Relaxed point defects in MgSc8S14Se2H6 (C2)

Each is one defect in a periodic cell, named by the atoms that it adds and removes. Nearby atoms may have rearranged, and its site needn't be the most stable one. Unless it was free, the lattice is the bulk crystal's, which may come from another functional.

Se in place of one H atom (H11Mg2S28Sc16Se5, charge -3), loosely relaxed in r2SCAN:
62
Lattice="0 10.5951 0 10.9872 0 -0.029 -0.1439 0 -10.9883" pbc="T T T"
Mg 10.832 0.175 -10.999
Mg 5.334 5.551 -10.921
Sc 4.003 9.299 -9.974
S 4.154 1.366 -9.877
S 6.555 9.519 -9.815
Sc 9.61 4.074 -9.701
S 9.714 6.689 -9.688
S 1.135 4.16 -9.554
Sc 6.813 1.41 -9.546
S 9.384 1.5 -9.513
Se 6.868 4.091 -9.493
Sc 1.398 6.714 -9.443
S 3.945 6.814 -9.403
Se 1.33 9.425 -9.429
H 3.3 2.219 -9.274
H 8.993 7.451 -8.847
S 4.021 9.446 -7.492
H 1.57 2.361 -7.41
S 6.856 1.446 -7.04
S 9.308 3.931 -7.033
H 7.59 7.485 -7.046
Sc 9.368 1.226 -6.934
S 1.486 6.877 -6.879
H 4.835 10.338 -6.892
Sc 6.631 3.968 -6.786
S 9.663 9.38 -6.789
S 4.175 4.284 -6.68
S 1.03 1.442 -6.584
Sc 1.404 9.361 -6.555
S 6.671 6.644 -6.531
Sc 3.982 6.891 -6.443
H 10.08 4.648 -6.198
Se 3.495 8.998 -4.845
H 5.57 9.3 -4.468
S 9.445 1.423 -4.308
S 6.813 3.903 -4.25
Sc 9.403 9.257 -4.285
H 8.453 2.357 -4.166
Sc 4.262 4.03 -4.179
H 0.583 5.129 -4.244
S 0.74 9.837 -4.089
S 3.662 1.593 -3.98
S 9.5 6.753 -3.959
Sc 1.151 1.642 -3.907
S 4.506 6.391 -3.905
Sc 6.958 6.414 -3.874
S 6.844 9.127 -3.91
S 1.472 4.208 -3.812
H 3 8.53 -3.519
H 7.335 2.209 -2.035
Sc 3.944 1.425 -1.536
Se 9.431 9.423 -1.499
S 1.375 1.623 -1.363
Se 4.045 4.051 -1.371
Sc 9.736 6.735 -1.427
S 4.253 9.499 -1.416
S 7.086 6.74 -1.319
Sc 6.773 9.295 -1.303
S 6.637 1.366 -1.249
S 9.777 4.202 -1.184
Sc 1.334 4.268 -1.097
S 1.254 6.747 -1.049

Se in place of one H atom (H11Mg2S28Sc16Se5, charge +2, atomic moments summing to 0.7 μB), loosely relaxed in r2SCAN:
62
Lattice="0 10.5951 0 10.9872 0 -0.029 -0.1439 0 -10.9883" pbc="T T T"
Mg 10.814 0.336 -11.004
S 4.098 1.358 -9.881
S 9.633 6.65 -9.81
S 6.481 9.554 -9.848
Sc 9.504 4.043 -9.708
Sc 3.977 9.344 -9.743
S 1.048 4.107 -9.642
S 3.866 6.817 -9.555
Se 1.311 9.354 -9.649
Sc 6.76 1.468 -9.464
S 9.324 1.489 -9.453
Se 6.784 4.12 -9.493
H 3.171 2.185 -9.367
Sc 1.292 6.624 -9.43
H 8.88 7.494 -9.091
H 7.346 7.53 -7.46
H 1.763 2.408 -7.387
S 3.866 9.376 -7.131
S 6.836 1.496 -6.95
S 9.251 4.033 -7.026
Sc 3.935 6.713 -6.991
S 1.444 6.907 -6.953
Sc 1.21 9.402 -7.005
Sc 9.346 1.415 -6.885
Sc 6.594 4.024 -6.781
S 1.056 1.469 -6.726
S 4.077 4.263 -6.697
S 6.587 6.707 -6.713
S 9.728 9.541 -6.652
H 4.725 10.299 -6.651
H 9.993 4.853 -6.264
H 6.533 10.239 -4.817
H 0.593 4.839 -4.579
S 1.331 9.522 -4.399
S 4.265 6.862 -4.309
S 9.795 1.326 -4.245
Sc 4.138 4.104 -4.194
S 6.635 4.236 -4.245
Sc 9.682 9.248 -4.151
Sc 1.465 1.526 -4.107
S 3.949 1.587 -4.058
Sc 6.992 6.673 -4.111
S 9.494 6.758 -4.029
S 7.074 9.333 -3.979
S 1.469 4.108 -3.86
H 9.308 2.166 -3.307
Se 3.139 8.463 -3.177
H 7.388 2.363 -1.926
H 1.895 7.26 -1.905
Sc 4.074 1.576 -1.565
S 1.503 1.465 -1.533
Se 3.954 4.186 -1.474
Sc 9.484 6.595 -1.51
S 6.936 6.886 -1.542
Se 9.625 9.328 -1.476
S 4.385 9.523 -1.41
Sc 6.989 9.443 -1.317
S 6.716 1.46 -1.19
Sc 1.216 4.003 -1.164
S 9.677 4.084 -1.239
S 1.083 6.555 -1.067
Mg 5.526 5.561 -0.034

Se in place of one H atom (H11Mg2S28Sc16Se5, charge -2, atomic moments summing to 0.6 μB), loosely relaxed in r2SCAN:
62
Lattice="0 10.5951 0 10.9872 0 -0.029 -0.1439 0 -10.9883" pbc="T T T"
Mg 5.347 5.619 -10.934
S 4.187 1.399 -9.778
Sc 9.584 4.11 -9.759
S 9.729 6.724 -9.795
Sc 4.134 9.372 -9.682
S 6.662 9.484 -9.673
S 1.126 4.173 -9.649
Sc 1.414 6.702 -9.561
Se 1.375 9.429 -9.592
Sc 6.833 1.417 -9.489
S 9.403 1.545 -9.524
Se 6.851 4.116 -9.521
S 3.972 6.852 -9.3
H 9.016 7.556 -9.017
H 3.568 2.238 -8.926
H 1.435 2.376 -7.663
H 7.302 7.499 -7.348
S 9.307 4.035 -7.088
S 6.872 1.514 -7
S 1.314 6.845 -7.012
S 3.781 9.385 -7.044
Sc 9.387 1.348 -6.931
Sc 1.056 9.334 -6.948
S 1.046 1.463 -6.755
Sc 6.634 4.029 -6.811
S 9.518 9.453 -6.833
S 4.124 4.214 -6.657
S 6.541 6.698 -6.581
Sc 3.799 6.734 -6.473
H 10.087 4.813 -6.314
H 4.25 10.337 -6.208
H 6.062 9.949 -4.581
H 0.798 5.056 -4.531
S 1.021 9.766 -4.414
S 9.61 1.481 -4.326
S 6.87 3.993 -4.273
Sc 9.528 9.388 -4.276
Sc 4.326 3.958 -4.153
Sc 1.294 1.634 -4.081
Se 2.935 8.215 -4.097
S 3.852 1.461 -4.002
H 8.63 2.373 -3.991
S 4.574 6.428 -3.97
Sc 7.064 6.501 -3.982
S 9.567 6.853 -4.025
S 1.592 4.196 -3.88
S 6.942 9.217 -3.875
H 2.123 7.439 -3.119
H 7.482 2.224 -1.85
Sc 3.987 1.415 -1.511
S 1.425 1.599 -1.503
Sc 9.753 6.743 -1.498
Se 9.527 9.455 -1.529
Se 4.068 4.056 -1.386
S 7.103 6.79 -1.394
S 9.772 4.209 -1.258
S 6.67 1.375 -1.195
Sc 1.319 4.215 -1.182
S 1.296 6.715 -1.16
Sc 6.843 9.333 -1.193
S 4.331 9.521 -1.164
Mg 0.01 0.287 -0.03

Mg in place of one S atom (H12Mg3S27Sc16Se4, charge +2), loosely relaxed in r2SCAN:
62
Lattice="0 10.5951 0 10.9872 0 -0.029 -0.1439 0 -10.9883" pbc="T T T"
Mg -0.12 0.313 -10.927
S 4.181 1.473 -9.83
S 9.673 6.773 -9.776
Sc 9.548 4.146 -9.732
S 1.108 4.216 -9.674
Sc 4.078 9.438 -9.731
S 6.599 9.55 -9.732
Se 6.826 4.184 -9.569
Sc 6.828 1.48 -9.475
S 9.405 1.603 -9.479
Sc 1.322 6.711 -9.505
S 3.886 6.855 -9.47
Se 1.352 9.409 -9.519
H 3.468 2.364 -9.118
H 9.04 7.689 -9.018
H 6.842 7.774 -7.363
H 2.092 2.199 -7.174
S 9.292 4.133 -7.052
S 6.924 1.593 -6.964
S 3.818 9.267 -7.021
Sc 9.407 1.488 -6.925
S 4.07 4.114 -6.863
Sc 6.604 4.083 -6.88
Sc 3.822 6.574 -6.899
S 1.282 6.812 -6.938
Sc 1.174 9.39 -6.857
S 9.669 9.611 -6.666
S 1.145 1.434 -6.596
S 6.435 6.779 -6.563
H 10.077 5.021 -6.424
H 4.446 10.081 -6.143
H 6.555 9.984 -4.976
H 0.375 3.897 -4.758
H 3.431 6.261 -4.807
Sc 4.086 4.046 -4.361
Mg 1.417 6.727 -4.402
S 9.888 1.432 -4.256
S 6.566 4.345 -4.337
S 1.331 9.299 -4.238
Sc 9.743 9.402 -4.157
S 4.002 1.541 -4.059
Sc 7.282 6.676 -4.11
Sc 1.571 1.233 -3.987
S 9.751 6.822 -4.007
S 7.086 9.279 -3.966
S 1.394 4.148 -3.929
H 9.394 2.193 -3.263
H 7.413 2.276 -2.006
Se 3.965 4.252 -1.645
S 7.013 6.887 -1.582
S 1.503 1.546 -1.459
Sc 4.085 1.498 -1.523
H 2.213 7.725 -1.468
Se 9.509 9.51 -1.463
Sc 9.579 6.85 -1.404
S 9.804 4.339 -1.252
S 1.277 6.77 -1.268
S 4.257 9.561 -1.255
S 6.702 1.472 -1.195
Sc 1.315 4.081 -1.161
Sc 6.773 9.449 -1.244
Mg 5.479 5.604 -0.079

Mg in place of one S atom (H12Mg3S27Sc16Se4, charge +4), loosely relaxed in r2SCAN:
62
Lattice="0 10.5951 0 10.9872 0 -0.029 -0.1439 0 -10.9883" pbc="T T T"
S 4.188 1.436 -9.893
S 9.729 6.671 -9.796
Sc 4.163 9.448 -9.821
S 6.656 9.464 -9.827
Sc 9.14 4.157 -9.715
Sc 6.798 1.345 -9.606
Se 6.609 4.102 -9.583
S 3.834 6.889 -9.582
Sc 1.324 7.144 -9.613
S 9.393 1.646 -9.516
Se 1.397 9.651 -9.469
H 3.558 2.236 -9.016
H 9.259 7.494 -8.828
H 7.05 7.346 -7.826
S 9.845 3.932 -7.18
H 2.599 1.302 -7.109
S 6.78 1.471 -7.058
S 1.363 6.717 -7.128
S 3.82 9.356 -7.098
Sc 9.203 1.26 -6.99
Sc 3.916 6.758 -7.013
Sc 6.314 3.922 -6.917
S 3.843 4.186 -6.787
S 6.59 6.553 -6.848
S 9.661 9.437 -6.789
S 1.342 1.516 -6.682
Sc 1.15 9.319 -6.74
Mg 1.352 4.15 -6.648
H 9.449 4.91 -6.337
H 4.565 9.917 -6.129
H 6.497 10.125 -4.947
S 9.827 1.33 -4.462
S 6.622 4.201 -4.456
S 4.293 6.777 -4.397
S 1.276 9.333 -4.259
Sc 4.161 4.143 -4.154
S 1.29 4.208 -4.153
Sc 6.978 6.679 -4.195
Sc 9.712 9.231 -4.239
S 3.879 1.651 -4.085
H 0.336 5.216 -4.125
S 9.512 6.701 -4.063
Sc 1.45 1.167 -4.042
S 7.076 9.3 -4.047
H 9.226 2.252 -3.689
H 3.562 7.706 -3.749
H 7.442 2.303 -1.974
H 2.155 7.418 -1.739
Sc 4.046 1.437 -1.595
Sc 1.328 4.061 -1.646
S 6.974 6.839 -1.63
S 1.446 1.572 -1.51
Se 3.939 4.16 -1.484
Sc 9.511 6.776 -1.549
Se 9.531 9.412 -1.543
Sc 6.796 9.411 -1.37
S 6.683 1.433 -1.284
S 4.269 9.537 -1.327
S 1.215 6.628 -1.177
S 9.916 4.264 -1.094
Mg 10.919 0.311 -0.066
Mg 5.448 5.702 -0.139

Mg in place of one S atom (H12Mg3S27Sc16Se4, charge +3, atomic moments summing to 0.6 μB), loosely relaxed in r2SCAN:
62
Lattice="0 10.5951 0 10.9872 0 -0.029 -0.1439 0 -10.9883" pbc="T T T"
S 4.203 1.452 -9.884
S 9.766 6.678 -9.793
Sc 4.16 9.452 -9.782
S 6.66 9.477 -9.822
Sc 9.161 4.166 -9.721
Sc 6.812 1.358 -9.588
S 9.409 1.65 -9.554
Se 6.632 4.116 -9.563
S 3.871 6.892 -9.576
Sc 1.369 7.135 -9.582
Se 1.386 9.657 -9.463
H 3.632 2.286 -8.994
H 9.255 7.494 -8.846
H 7.267 7.31 -7.728
H 2.306 1.242 -7.375
S 9.837 3.967 -7.185
S 6.846 1.484 -7.054
S 1.373 6.716 -7.097
S 3.811 9.399 -7.09
Sc 9.292 1.243 -7.025
Sc 3.961 6.794 -6.988
Sc 6.34 3.94 -6.881
S 3.846 4.174 -6.801
S 6.596 6.573 -6.808
S 9.648 9.397 -6.807
S 1.187 1.546 -6.678
Sc 1.154 9.282 -6.73
Mg 1.359 4.214 -6.633
H 9.394 4.958 -6.383
H 4.576 10.071 -6.204
H 6.438 10.037 -4.943
S 9.802 1.319 -4.462
S 6.656 4.123 -4.401
S 4.306 6.764 -4.381
Sc 9.689 9.215 -4.26
Sc 4.181 4.143 -4.183
Sc 6.967 6.62 -4.175
S 1.254 9.351 -4.246
S 3.858 1.635 -4.101
S 1.27 4.206 -4.147
H 0.276 5.187 -4.131
S 9.523 6.68 -4.059
Sc 1.43 1.187 -4.035
S 7.061 9.262 -4.038
H 9.117 2.23 -3.748
H 3.631 7.639 -3.608
H 7.404 2.284 -2.028
H 2.163 7.441 -1.76
Sc 4.044 1.441 -1.605
Sc 1.346 4.091 -1.644
S 6.984 6.83 -1.599
Se 9.515 9.413 -1.557
S 1.447 1.587 -1.507
Se 3.958 4.163 -1.501
Sc 9.524 6.772 -1.543
Sc 6.778 9.403 -1.363
S 6.675 1.43 -1.283
S 4.252 9.541 -1.308
S 1.241 6.654 -1.159
S 9.923 4.266 -1.108
Mg 10.926 0.296 -0.088
Mg 5.456 5.687 -0.123

Mg in place of one Se atom (H12Mg3S28Sc16Se3, charge +2), loosely relaxed in r2SCAN:
62
Lattice="0 10.5951 0 10.9872 0 -0.029 -0.1439 0 -10.9883" pbc="T T T"
Mg 5.379 5.534 -10.929
Mg 0.443 9.956 -10.389
S 4.235 1.396 -9.793
S 9.734 6.688 -9.813
S 6.674 9.557 -9.782
Sc 9.641 4.051 -9.665
Sc 4.211 9.388 -9.73
S 9.517 1.432 -9.629
S 1.168 4.229 -9.628
Sc 6.895 1.472 -9.468
Se 6.927 4.129 -9.484
S 3.933 6.877 -9.454
Sc 1.388 6.718 -9.426
H 8.845 7.472 -9.176
H 3.504 2.294 -9.105
H 1.815 2.281 -7.351
H 7.55 7.519 -7.174
S 3.788 9.375 -7.111
Sc 9.483 1.294 -7.008
S 7.005 1.503 -6.987
S 9.417 3.939 -7.02
Sc 3.945 6.705 -6.872
S 1.447 6.847 -6.946
Sc 6.726 4.013 -6.762
S 9.669 9.431 -6.753
S 4.218 4.235 -6.657
Sc 1.186 9.315 -6.695
S 1.119 1.379 -6.63
S 6.644 6.669 -6.64
H 10.349 4.734 -6.458
H 4.453 10.317 -6.415
H 6.256 10.065 -4.648
H 0.691 4.821 -4.448
S 6.779 4.061 -4.2
S 4.318 6.649 -4.234
Sc 9.659 9.256 -4.209
S 1.173 9.51 -4.21
S 9.694 1.409 -4.078
H 8.76 2.389 -4.104
Sc 4.238 3.986 -4.133
Sc 1.463 1.39 -3.987
Sc 6.98 6.551 -4.025
S 9.49 6.761 -3.989
S 3.942 1.476 -3.947
S 7.036 9.236 -3.925
S 1.56 4.007 -3.815
H 3.823 7.533 -3.347
H 6.911 2.364 -2.263
H 1.88 7.418 -2.015
Sc 9.553 6.65 -1.506
S 7 6.798 -1.452
Sc 3.992 1.345 -1.448
S 1.387 1.419 -1.354
Se 4.077 4.029 -1.399
Se 9.627 9.394 -1.384
S 6.939 1.432 -1.275
Mg 9.667 1.495 -1.35
Sc 6.809 9.348 -1.299
S 9.802 4.055 -1.24
S 4.275 9.446 -1.236
Sc 1.391 4.031 -1.144
S 1.211 6.669 -1.116

Mg in place of one Se atom (H12Mg3S28Sc16Se3, charge +4), loosely relaxed in r2SCAN:
62
Lattice="0 10.5951 0 10.9872 0 -0.029 -0.1439 0 -10.9883" pbc="T T T"
Mg 5.403 5.548 -10.972
S 4.286 1.376 -9.866
S 6.869 9.552 -9.803
S 1.247 3.963 -9.666
Sc 9.722 3.98 -9.747
S 9.869 6.875 -9.664
Sc 4.456 9.389 -9.731
S 9.515 1.4 -9.623
Mg 9.293 9.426 -9.571
Sc 6.898 1.592 -9.531
Se 7.032 4.213 -9.524
S 3.948 6.913 -9.49
Sc 1.492 6.331 -9.356
H 3.704 2.223 -8.992
H 9.138 6.608 -8.571
H 1.859 2.217 -7.461
H 7.505 7.649 -7.164
S 3.762 9.425 -7.199
S 9.455 4.018 -7.105
Sc 9.474 1.392 -6.965
S 6.996 1.532 -7.047
S 1.483 6.88 -6.952
Sc 4.007 6.717 -6.866
S 9.728 9.452 -6.946
Sc 6.753 4.042 -6.787
S 1.132 1.377 -6.697
S 4.249 4.259 -6.726
S 6.665 6.709 -6.682
H 4.369 10.455 -6.554
Sc 1.243 9.333 -6.533
H 10.425 4.647 -6.416
H 0.847 4.993 -4.592
H 6.209 10.176 -4.646
S 4.314 6.661 -4.257
S 9.67 1.413 -4.217
Sc 4.264 3.991 -4.188
S 6.803 4.096 -4.246
Sc 9.596 9.295 -4.221
Sc 1.475 1.505 -4.077
H 8.665 2.324 -4.119
Sc 6.953 6.572 -4.061
S 1.101 9.582 -4.15
S 3.954 1.48 -4.004
S 9.483 6.815 -4.042
S 7.001 9.28 -4.019
S 1.596 4.11 -3.904
H 3.737 7.515 -3.39
H 6.864 2.401 -2.16
Sc 9.542 6.657 -1.593
H 1.966 7.582 -1.594
Sc 3.885 1.368 -1.508
S 1.38 1.521 -1.51
S 7.016 6.833 -1.487
Mg 9.79 1.487 -1.369
Se 4.12 4.028 -1.445
Sc 6.848 9.387 -1.422
Se 9.619 9.377 -1.386
S 7.195 1.443 -1.281
Sc 1.439 4.065 -1.253
S 9.852 4.104 -1.273
S 4.341 9.488 -1.193
S 1.178 6.703 -0.951

Mg in place of one Se atom (H12Mg3S28Sc16Se3, charge +3, atomic moments summing to 0.3 μB), loosely relaxed in r2SCAN:
62
Lattice="0 10.5951 0 10.9872 0 -0.029 -0.1439 0 -10.9883" pbc="T T T"
Mg 5.387 5.531 -10.934
Mg 0.233 10.329 -10.618
S 4.246 1.373 -9.784
S 9.777 6.695 -9.816
S 6.774 9.545 -9.813
S 9.528 1.431 -9.664
Sc 9.641 4.059 -9.665
Sc 4.358 9.376 -9.698
S 1.187 4.136 -9.608
Sc 6.896 1.47 -9.491
Se 6.939 4.121 -9.491
S 3.934 6.88 -9.459
Sc 1.411 6.567 -9.403
H 3.608 2.254 -8.991
H 8.949 7.412 -9.039
H 1.903 2.244 -7.273
H 7.534 7.505 -7.188
S 3.78 9.375 -7.12
Sc 9.487 1.286 -7.011
S 7.012 1.479 -7.014
S 9.416 3.926 -7.029
Sc 3.968 6.684 -6.866
S 1.457 6.855 -6.95
Sc 6.722 3.988 -6.766
S 9.718 9.425 -6.756
S 4.213 4.217 -6.661
S 6.648 6.646 -6.65
S 1.126 1.355 -6.622
Sc 1.218 9.304 -6.544
H 4.442 10.347 -6.46
H 10.359 4.68 -6.437
H 6.251 10.081 -4.675
H 0.643 4.824 -4.391
H 8.723 2.418 -4.183
S 6.771 4.044 -4.202
S 4.314 6.64 -4.238
Sc 9.622 9.257 -4.216
S 9.655 1.43 -4.113
Sc 4.227 3.981 -4.132
S 1.148 9.51 -4.11
Sc 1.438 1.4 -3.985
Sc 6.975 6.537 -4.035
S 9.486 6.767 -3.994
S 7.009 9.228 -3.956
S 3.91 1.474 -3.934
S 1.544 4.01 -3.803
H 3.822 7.543 -3.371
H 6.833 2.391 -2.294
H 1.997 7.353 -1.931
Mg 9.534 1.593 -1.481
Sc 9.543 6.675 -1.52
S 6.998 6.805 -1.463
Sc 3.993 1.346 -1.44
Se 4.067 4.025 -1.393
Se 9.592 9.437 -1.421
S 1.351 1.416 -1.337
S 6.903 1.453 -1.314
Sc 6.798 9.351 -1.337
S 9.8 4.094 -1.24
S 4.271 9.451 -1.186
Sc 1.391 4.037 -1.142
S 1.21 6.675 -1.074

Mg in place of one Sc atom (H12Mg3S28Sc15Se4, charge -1), loosely relaxed in r2SCAN:
62
Lattice="0 10.5951 0 10.9872 0 -0.029 -0.1439 0 -10.9883" pbc="T T T"
Mg -0.125 0.248 -10.965
S 4.187 1.424 -9.813
Sc 9.563 4.122 -9.765
S 9.684 6.733 -9.843
S 1.1 4.214 -9.709
Sc 4.096 9.393 -9.744
S 6.617 9.516 -9.738
Sc 6.838 1.437 -9.494
S 9.412 1.559 -9.519
Se 6.84 4.121 -9.549
Sc 1.341 6.731 -9.471
S 3.913 6.833 -9.527
Se 1.371 9.424 -9.503
H 8.997 7.582 -9.053
H 3.524 2.298 -9.037
H 7.021 7.442 -7.743
H 1.872 2.295 -7.345
S 9.302 4.036 -7.081
S 3.851 9.287 -7.069
S 6.903 1.505 -6.999
S 1.405 6.813 -6.976
Sc 9.401 1.378 -6.943
Sc 3.912 6.588 -6.941
Sc 6.618 4.028 -6.807
S 4.082 4.104 -6.785
Sc 1.192 9.321 -6.78
S 1.103 1.411 -6.68
S 6.557 6.681 -6.735
S 9.668 9.51 -6.744
H 10.008 4.866 -6.294
H 4.641 10.054 -6.298
H 6.372 10.289 -4.621
H 0.605 4.851 -4.514
S 9.751 1.412 -4.323
S 6.654 4.255 -4.325
S 4.228 6.704 -4.345
Sc 4.19 4.056 -4.237
Sc 9.683 9.288 -4.205
S 1.226 9.502 -4.248
Mg 6.947 6.752 -4.112
S 9.492 6.824 -4.059
Sc 1.438 1.38 -4.045
S 3.927 1.535 -4.026
S 1.492 4.041 -3.9
H 3.209 7.458 -3.893
S 7.034 9.349 -3.931
H 9.046 2.343 -3.655
H 7.398 2.303 -1.935
H 1.982 7.535 -1.882
Sc 9.492 6.738 -1.594
Sc 4.034 1.449 -1.526
S 1.463 1.543 -1.467
Se 4.008 4.131 -1.487
S 6.951 6.866 -1.52
Se 9.523 9.428 -1.478
S 9.759 4.222 -1.279
Sc 6.799 9.384 -1.271
S 4.268 9.537 -1.253
S 6.682 1.429 -1.204
Sc 1.299 4.102 -1.228
S 1.184 6.722 -1.17
Mg 5.524 5.568 -0.054

Sc in place of one S atom (H12Mg2S27Sc17Se4, charge +1, atomic moments summing to 1.3 μB), loosely relaxed in r2SCAN:
62
Lattice="0 10.5951 0 10.9872 0 -0.029 -0.1439 0 -10.9883" pbc="T T T"
Mg 5.554 5.208 -10.896
S 1.134 4.343 -9.876
S 9.648 6.759 -9.858
S 3.906 6.857 -9.933
S 4.19 1.478 -9.84
Sc 4.066 9.481 -9.826
S 6.58 9.508 -9.755
Sc 9.637 4.122 -9.748
Sc 1.271 6.861 -9.652
Se 1.355 9.516 -9.56
S 9.416 1.567 -9.504
Sc 6.848 1.397 -9.428
Se 6.96 4.087 -9.321
H 8.925 7.652 -9.156
H 3.345 2.219 -9.1
H 1.896 2.21 -7.374
Sc 3.968 6.675 -7.407
S 3.875 9.264 -7.162
S 1.512 6.83 -7.149
S 9.371 4.031 -7.028
H 7.335 7.651 -7.023
Sc 9.411 1.354 -6.933
S 6.911 1.469 -6.918
Sc 1.169 9.302 -6.822
S 9.645 9.46 -6.764
S 1.117 1.367 -6.673
Sc 6.727 3.98 -6.633
S 4.21 4.324 -6.639
S 6.47 6.711 -6.587
H 4.881 9.975 -6.621
H 10.131 4.699 -6.15
H 0.87 4.885 -4.797
H 6.077 10.152 -4.546
S 9.782 1.387 -4.316
S 1.176 9.452 -4.261
Sc 9.624 9.315 -4.232
Sc 1.481 1.349 -4.064
Sc 4.242 4.09 -4.138
S 6.746 4.137 -4.131
S 3.983 1.589 -4.009
S 1.568 4.058 -4.002
Sc 6.791 6.63 -3.987
S 9.296 6.813 -3.991
S 6.926 9.302 -3.935
H 9.047 2.272 -3.62
H 4.656 6.343 -3.612
H 1.06 7.796 -2.446
H 7.385 2.274 -1.96
Sc 4.038 7.014 -1.613
Sc 4.005 1.47 -1.506
S 1.421 1.623 -1.513
Sc 9.349 6.75 -1.499
S 1.378 6.883 -1.481
Se 9.463 9.418 -1.496
Sc 1.16 4.173 -1.375
Se 3.942 4.217 -1.444
S 6.745 6.867 -1.408
S 4.148 9.519 -1.44
S 9.65 4.246 -1.277
Sc 6.771 9.489 -1.275
S 6.637 1.492 -1.15
Mg 10.96 0.302 -0.071

Sc in place of one S atom (H12Mg2S27Sc17Se4, charge +3), loosely relaxed in r2SCAN:
62
Lattice="0 10.5951 0 10.9872 0 -0.029 -0.1439 0 -10.9883" pbc="T T T"
Mg 5.565 5.196 -10.913
S 3.882 6.881 -9.99
S 4.159 1.509 -9.862
S 1.156 4.367 -9.883
S 9.638 6.769 -9.857
Sc 4.006 9.524 -9.771
S 6.504 9.611 -9.79
Sc 9.66 4.121 -9.692
Sc 1.229 6.867 -9.593
S 9.413 1.581 -9.486
Se 1.335 9.516 -9.517
Sc 6.861 1.488 -9.395
H 3.173 2.26 -9.332
Se 6.974 4.148 -9.296
H 9.024 7.719 -9.123
Sc 4.02 6.608 -7.431
H 2.009 2.154 -7.276
S 1.573 6.805 -7.138
S 3.917 9.193 -7.145
S 9.401 4.022 -7.003
H 7.323 7.679 -7.018
Sc 9.436 1.351 -6.917
S 6.927 1.469 -6.911
Sc 1.194 9.29 -6.766
S 1.144 1.335 -6.65
S 4.222 4.283 -6.665
S 9.677 9.454 -6.739
H 4.971 9.91 -6.719
Sc 6.76 3.966 -6.623
S 6.481 6.702 -6.581
H 10.171 4.718 -6.155
H 0.797 4.86 -4.733
H 6.094 10.146 -4.57
S 9.777 1.369 -4.293
Sc 4.217 4.06 -4.183
Sc 9.618 9.308 -4.219
S 1.181 9.4 -4.204
Sc 1.442 1.314 -4.051
S 6.716 4.143 -4.116
S 3.966 1.571 -4.004
S 1.55 4.031 -3.992
Sc 6.81 6.619 -4.011
S 9.292 6.796 -3.964
S 6.919 9.299 -3.933
H 9.108 2.267 -3.55
H 4.607 6.412 -3.597
H 1.203 7.822 -2.491
H 7.193 2.229 -2.173
Sc 3.994 7.024 -1.699
Sc 3.983 1.505 -1.548
S 1.434 1.603 -1.488
Se 3.937 4.254 -1.467
Sc 9.357 6.728 -1.492
S 1.373 6.882 -1.494
Se 9.462 9.395 -1.474
Sc 1.124 4.142 -1.379
S 6.703 6.891 -1.422
S 4.169 9.491 -1.403
Sc 6.812 9.529 -1.284
S 6.617 1.521 -1.18
S 9.638 4.255 -1.239
Mg 10.943 0.302 -0.041

Sc in place of one S atom (H12Mg2S27Sc17Se4, charge +5), loosely relaxed in r2SCAN:
62
Lattice="0 10.5951 0 10.9872 0 -0.029 -0.1439 0 -10.9883" pbc="T T T"
Mg 10.804 0.293 -11.007
S 9.575 6.576 -10.104
Sc 4.083 9.292 -9.872
S 1.067 4.222 -9.783
S 6.568 9.427 -9.849
S 4.025 1.461 -9.644
S 9.325 1.688 -9.58
Se 6.643 4.117 -9.564
S 3.822 6.631 -9.557
Se 1.371 9.446 -9.599
Sc 6.775 1.315 -9.472
Sc 1.203 6.858 -9.513
H 8.669 7.362 -9.488
Sc 3.671 4.029 -9.373
Sc 9.438 4.132 -9.327
H 3.339 1.137 -8.537
H 7.05 7.535 -7.687
H 1.698 2.458 -7.277
S 3.818 9.328 -7.205
S 1.325 6.84 -7.055
Sc 9.338 1.325 -6.963
S 6.823 1.514 -7.007
S 3.934 4.134 -6.889
S 9.203 4.056 -6.878
Sc 3.809 6.755 -6.888
Sc 1.133 9.372 -6.85
S 9.606 9.493 -6.929
Sc 6.554 3.995 -6.812
S 6.47 6.675 -6.822
S 1.013 1.445 -6.727
H 4.79 9.953 -6.502
H 9.819 5.06 -6.21
H 6.188 10.233 -4.828
S 9.646 1.431 -4.397
H 0.762 5.14 -4.446
Sc 9.599 9.395 -4.429
S 6.504 4.282 -4.338
S 4.177 6.681 -4.304
S 1.139 9.515 -4.336
Sc 4.04 4.032 -4.248
Sc 6.912 6.783 -4.249
S 9.431 6.859 -4.17
Sc 1.312 1.37 -4.117
S 3.832 1.565 -4.07
S 6.936 9.405 -4.074
S 1.427 4.093 -3.915
H 3.284 7.618 -3.918
H 8.707 2.111 -3.718
H 1.779 7.276 -2.249
H 7.006 2.426 -1.857
S 7.067 6.935 -1.693
Sc 9.554 7.167 -1.74
Sc 3.883 1.255 -1.633
Se 9.419 9.68 -1.65
S 1.348 1.62 -1.522
S 4.173 9.399 -1.356
Sc 6.703 9.469 -1.415
Sc 1.542 4.096 -1.333
Se 4.092 4.051 -1.254
S 1.084 6.639 -1.281
S 6.448 1.445 -1.121
Mg 5.686 5.839 -0.177
